Relaxed crystal structures

ZnAlVO5 (Pnnm), relaxed in r2SCAN:
{"group": "Pnnm", "cell": {"a": 8.384, "b": 8.199, "c": 5.722}, "sites": [["Al", "4e", 0, 0, 0.237], ["Zn", "4g", 0.3624, 0.149, 0.5], ["V", "4g", 0.2399, 0.2545, 0], ["O", "4g", 0.4263, 0.3717, 0.5], ["O", "4g", 0.4219, 0.3682, 0], ["O", "4g", 0.1062, 0.4041, 0], ["O", "8h", 0.206, 0.1325, 0.2393]]}

MgZnMoO5 (C2/m), relaxed in r2SCAN:
{"group": "C2/m", "cell": {"a": 9.872, "b": 6.499, "c": 8.112, "beta": 120.65}, "sites": [["Mg", "4e", 0.25, 0.25, 0], ["Zn", "4i", 0.0561, 0, 0.1951], ["Mo", "4i", 0.1039, 0.5, 0.2938], ["O", "4i", 0.1611, 0, 0.0512], ["O", "4i", 0.1821, 0.5, 0.1388], ["O", "8j", 0.983, 0.2788, 0.2457], ["O", "4i", 0.2564, 0.5, 0.5316]]}

MgZnWO5 (C2/m), relaxed in r2SCAN:
{"group": "C2/m", "cell": {"a": 9.89, "b": 6.518, "c": 8.141, "beta": 120.78}, "sites": [["Mg", "4e", 0.25, 0.25, 0], ["Zn", "4i", 0.0563, 0, 0.1943], ["W", "4i", 0.1038, 0.5, 0.2938], ["O", "4i", 0.1612, 0, 0.0509], ["O", "4i", 0.1817, 0.5, 0.1379], ["O", "8j", 0.9823, 0.2788, 0.2454], ["O", "4i", 0.2575, 0.5, 0.5333]]}

K4Zn5W6O25 (R3), relaxed in r2SCAN:
{"group": "R3", "cell": {"a": 11.157, "c": 18.599}, "sites": [["K", "3a", 0, 0, 0.693], ["K", "9b", 0.5289, 0.9331, -0.0038], ["Zn", "3a", 0, 0, 0.101], ["Zn", "9b", 0.135, 0.9491, 0.9507], ["Zn", "3a", 0, 0, 0.5122], ["W", "9b", 0.2981, 0.9773, 0.1031], ["W", "9b", 0.3551, 0.2261, 0.8657], ["O", "3a", 0, 0, -0.0082], ["O", "9b", 0.5177, 0.3443, 0.9071], ["O", "9b", 0.324, 0.2973, 0.79], ["O", "9b", 0.2393, 0.2304, 0.9309], ["O", "9b", 0.2715, 0.0292, 0.872], ["O", "9b", 0.161, -0.0034, 0.1417], ["O", "9b", 0.2182, 0.8829, 0.0222], ["O", "9b", 0.4269, 0.1278, 0.0636], ["O", "9b", 0.3611, 0.8538, 0.1299]]}

K4Zn5Mo6O25 (R3), relaxed in r2SCAN:
{"group": "R3", "cell": {"a": 11.133, "c": 19.66}, "sites": [["K", "3a", 0, 0, 0.693], ["K", "9b", 0.5295, 0.9455, -0.0047], ["Zn", "3a", 0, 0, 0.0957], ["Zn", "9b", 0.1334, 0.9465, 0.9502], ["Zn", "3a", 0, 0, 0.516], ["Mo", "9b", 0.2869, 0.9576, 0.0954], ["Mo", "9b", 0.3485, 0.2264, 0.8666], ["O", "3a", 0, 0, -0.0109], ["O", "9b", 0.512, 0.3279, 0.908], ["O", "9b", 0.3383, 0.29, 0.788], ["O", "9b", 0.2418, 0.2608, 0.9205], ["O", "9b", 0.2638, 0.038, 0.8777], ["O", "9b", 0.1551, -0.0154, 0.132], ["O", "9b", 0.2177, 0.8757, 0.0159], ["O", "9b", 0.4299, 0.1103, 0.0691], ["O", "9b", 0.3396, 0.8431, 0.1338]]}

CaZnWO5 (C2/m), relaxed in r2SCAN:
{"group": "C2/m", "cell": {"a": 10.815, "b": 7.114, "c": 8.587, "beta": 124.96}, "sites": [["Ca", "4e", 0.25, 0.25, 0], ["Zn", "4i", 0.0609, 0, 0.1887], ["W", "4i", 0.1276, 0.5, 0.2967], ["O", "4i", 0.1468, 0, 0.0436], ["O", "4i", 0.2047, 0.5, 0.1596], ["O", "8j", 1.013, 0.2965, 0.2379], ["O", "4i", 0.2743, 0.5, 0.5419]]}

CaZnWO5 (C2/c), relaxed in r2SCAN:
{"group": "C2/c", "cell": {"a": 16.104, "b": 6.248, "c": 11.585, "beta": 119.69}, "sites": [["Ca", "8f", 0.5543, 0.7707, 0.5051], ["Zn", "8f", 0.0932, 0.4143, 0.8153], ["W", "8f", 0.3231, 0.5795, 0.1964], ["O", "8f", 0.4121, 0.5644, 0.368], ["O", "8f", 0.3533, 0.7916, 0.1184], ["O", "8f", 0.2081, 0.6225, 0.1758], ["O", "8f", 0.3275, 0.3384, 0.1195], ["O", "8f", -0.0024, 0.4339, 0.8732]]}

CaZnWO5 (P21/c), relaxed in r2SCAN:
{"group": "P2_1/n", "cell": {"a": 8.242, "b": 11.078, "c": 5.536, "beta": 103.65}, "sites": [["Ca", "4e", 0.1584, 0.0979, 0.093], ["Zn", "4e", 0.8838, 0.0912, 0.4283], ["W", "4e", 0.0517, 0.3774, 0.1752], ["O", "4e", 0.9922, 0.9743, 0.2556], ["O", "4e", 0.9783, 0.2387, 0.2722], ["O", "4e", 0.1516, 0.4488, 0.455], ["O", "4e", 0.1989, 0.3127, 0.0129], ["O", "4e", 0.8615, 0.4454, -0.0142]]}

MgZnWO5 (C2/c), relaxed in r2SCAN:
{"group": "C2/c", "cell": {"a": 14.91, "b": 6.701, "c": 10.892, "beta": 125.43}, "sites": [["Mg", "8f", 0.5565, 0.8364, 0.5001], ["Zn", "8f", 0.1085, 0.3683, 0.8345], ["W", "8f", 0.3254, 0.6283, 0.1776], ["O", "8f", 0.4483, 0.6285, 0.36], ["O", "8f", 0.344, 0.8388, 0.0865], ["O", "8f", 0.215, 0.6639, 0.1952], ["O", "8f", 0.3211, 0.3923, 0.0997], ["O", "8f", 1, 0.4078, 0.8824]]}

Cs4Zn5W6O25 (R3), relaxed in r2SCAN:
{"group": "R3", "cell": {"a": 12.077, "c": 19.341}, "sites": [["Cs", "3a", 0, 0, 0.7], ["Cs", "9b", 0.4971, 0.9649, -0.0964], ["Zn", "3a", 0, 0, 0.0357], ["Zn", "9b", 0.09, 0.9106, 0.8945], ["Zn", "3a", 0, 0, 0.4958], ["W", "9b", 0.2657, 0.9849, 0.0361], ["W", "9b", 0.3329, 0.1799, 0.8065], ["O", "3a", 0, 0, 0.9316], ["O", "9b", 0.4947, 0.2803, 0.8417], ["O", "9b", 0.3148, 0.2187, 0.7225], ["O", "9b", 0.2581, 0.2499, 0.8571], ["O", "9b", 0.2144, 0.0142, 0.8264], ["O", "9b", 0.1596, 1.0298, 0.0764], ["O", "9b", 0.1808, 0.8756, -0.0325], ["O", "9b", 0.3956, 0.1158, -0.0023], ["O", "9b", 0.3168, 0.9053, 0.0957]]}

K4Zn5W6O25 (R3), relaxed in r2SCAN:
{"group": "R3", "cell": {"a": 11.737, "c": 20.969}, "sites": [["K", "3a", 0, 0, 0.7], ["K", "9b", 0.6129, 1.0731, -0.0856], ["Zn", "3a", 0, 0, -0.0071], ["Zn", "9b", 0.0949, 0.9131, 0.863], ["Zn", "3a", 0, 0, 0.4589], ["W", "9b", 0.2963, 1.022, -0.0092], ["W", "9b", 0.3202, 0.1708, 0.7761], ["O", "3a", 0, 0, 0.8975], ["O", "9b", 0.4881, 0.2458, 0.8078], ["O", "9b", 0.297, 0.2359, 0.7063], ["O", "9b", 0.2649, 0.2401, 0.8381], ["O", "9b", 0.1854, 0.0028, 0.786], ["O", "9b", 0.181, 1.0675, 0.0194], ["O", "9b", 0.2202, 0.9146, -0.0755], ["O", "9b", 0.442, 0.1597, -0.0369], ["O", "9b", 0.3387, 0.938, 0.0488]]}

CaZnMoO5 (C2/m), relaxed in r2SCAN:
{"group": "C2/m", "cell": {"a": 10.808, "b": 7.101, "c": 8.577, "beta": 125.08}, "sites": [["Ca", "4e", 0.25, 0.25, 0], ["Zn", "4i", 0.0615, 0, 0.1893], ["Mo", "4i", 0.1282, 0.5, 0.2959], ["O", "4i", 0.1469, 0, 0.0437], ["O", "4i", 0.2061, 0.5, 0.161], ["O", "8j", 1.0145, 0.2969, 0.2371], ["O", "4i", 0.274, 0.5, 0.5402]]}

CaZnMoO5 (C2/m), relaxed in r2SCANh:
{"group": "C2/m", "cell": {"a": 10.797, "b": 7.093, "c": 8.577, "beta": 125.17}, "sites": [["Ca", "4e", 0.25, 0.25, 0], ["Zn", "4i", 0.062, 0, 0.1891], ["Mo", "4i", 0.1288, 0.5, 0.2957], ["O", "4i", 0.1469, 0, 0.0435], ["O", "4i", 0.207, 0.5, 0.1621], ["O", "8j", 0.0151, 0.2976, 0.2362], ["O", "4i", 0.2737, 0.5, 0.5394]]}

CaZnWO5 (C2/m), relaxed in r2SCANh:
{"group": "C2/m", "cell": {"a": 10.808, "b": 7.102, "c": 8.583, "beta": 125.02}, "sites": [["Ca", "4e", 0.25, 0.25, 0], ["Zn", "4i", 0.0612, 0, 0.1886], ["W", "4i", 0.1278, 0.5, 0.2965], ["O", "4i", 0.1468, 0, 0.0435], ["O", "4i", 0.2049, 0.5, 0.1602], ["O", "8j", 0.0134, 0.2969, 0.2373], ["O", "4i", 0.274, 0.5, 0.5413]]}

Ca5Zn7Mo6O30 (P-1), relaxed in r2SCAN:
{"group": "P-1", "cell": {"a": 10.645, "b": 11.831, "c": 8.396, "alpha": 75.71, "beta": 123.23, "gamma": 117.65}, "sites": [["Zn", "1a", 0, 0, 0], ["Ca", "1d", 0.5, 0, 0], ["Ca", "2i", 0.3385, 0.6652, 0.0027], ["Ca", "2i", 0.1616, 0.3282, -0.0047], ["Zn", "2i", 0.7496, 0.8586, 0.1895], ["Zn", "2i", 0.0606, 0.5023, 0.1922], ["Zn", "2i", 0.3817, 0.1575, 0.1958], ["Mo", "2i", 0.9606, 0.1767, 0.3117], ["Mo", "2i", 0.2892, 0.8341, 0.299], ["Mo", "2i", 0.6154, 0.4916, 0.2994], ["O", "2i", 0.8425, 0.8608, 0.0397], ["O", "2i", 0.1443, 0.4968, 0.0415], ["O", "2i", 0.4622, 0.1639, 0.0336], ["O", "2i", 0.0401, 0.1793, 0.1739], ["O", "2i", 0.3631, 0.8339, 0.1527], ["O", "2i", 0.6995, 0.5036, 0.1589], ["O", "2i", 0.7786, 0.0337, 0.2535], ["O", "2i", 0.1075, 0.6946, 0.2497], ["O", "2i", 0.4325, 0.3478, 0.2336], ["O", "2i", 0.9099, 0.3101, 0.2526], ["O", "2i", 0.2411, 0.9682, 0.2445], ["O", "2i", 0.5644, 0.6221, 0.2501], ["O", "2i", 0.1053, 0.1788, 0.5559], ["O", "2i", 0.4378, 0.839, 0.54], ["O", "2i", 0.7597, 0.4919, 0.5421]]}

Ca5Zn7Mo6O30 (P1), relaxed in r2SCAN:
{"group": "P1", "cell": {"a": 5.298, "b": 5.262, "c": 22.502, "alpha": 78.92, "beta": 88.31, "gamma": 90.52}, "sites": [["Ca", "1a", 0.5, 0.5, 0], ["Ca", "1a", 0.4751, 0.8974, 0.1252], ["Ca", "1a", -0.04, 0.793, 0.2533], ["Ca", "1a", -0.0561, 0.1877, 0.3813], ["Ca", "1a", 0.4045, 0.0804, 0.5092], ["Zn", "1a", 0.287, 0.4446, 0.637], ["Zn", "1a", 0.1927, 0.6994, 0.7471], ["Zn", "1a", 0.5252, 0.1971, 0.7495], ["Zn", "1a", 0.6777, 0.656, 0.8227], ["Zn", "1a", 0.0407, 0.1642, 0.8133], ["Zn", "1a", 0.1871, 0.5917, 0.8861], ["Zn", "1a", 0.5239, 0.0862, 0.8893], ["Mo", "1a", -0.0339, -0.0135, -0.0092], ["Mo", "1a", -0.0259, 0.4, 0.1254], ["Mo", "1a", 0.4606, 0.2932, 0.2531], ["Mo", "1a", 0.4444, 0.6849, 0.381], ["Mo", "1a", -0.0673, 0.5758, 0.5124], ["Mo", "1a", -0.1818, 0.0627, 0.6287], ["O", "1a", 0.2177, 0.1239, 0.0254], ["O", "1a", 0.7511, 0.8099, 0.0468], ["O", "1a", 0.0688, 0.7184, 0.9598], ["O", "1a", 0.7379, 0.2045, 0.9523], ["O", "1a", 0.1156, 0.1168, 0.1665], ["O", "1a", 0.8209, 0.5978, 0.1708], ["O", "1a", 0.2284, 0.5784, 0.0834], ["O", "1a", 0.7419, 0.284, 0.0813], ["O", "1a", 0.6953, 0.406, 0.297], ["O", "1a", 0.2135, 0.1081, 0.2968], ["O", "1a", 0.6108, 0.0855, 0.2096], ["O", "1a", 0.3169, 0.5687, 0.2096], ["O", "1a", 0.5873, 0.4068, 0.4229], ["O", "1a", 0.2994, -0.108, 0.4257], ["O", "1a", 0.692, 0.8722, 0.338], ["O", "1a", 0.2066, 0.5753, 0.3373], ["O", "1a", 0.1507, 0.6947, 0.5623], ["O", "1a", 0.6702, 0.3834, 0.546], ["O", "1a", 0.0912, 0.3917, 0.4647], ["O", "1a", 0.8026, -0.1425, 0.4693], ["O", "1a", -0.0408, 0.8485, 0.6851], ["O", "1a", 0.6351, 0.2949, 0.6616], ["O", "1a", 0.1081, 0.2074, 0.5886], ["O", "1a", 0.6268, -0.1297, 0.5925], ["O", "1a", 0.1958, 0.3551, 0.7271], ["O", "1a", 0.5159, 0.8352, 0.7525], ["O", "1a", 0.6969, 0.2881, 0.8162], ["O", "1a", 0.0237, 0.7906, 0.8184], ["O", "1a", 0.187, 0.2221, 0.8906], ["O", "1a", 0.5294, 0.714, 0.9004]]}
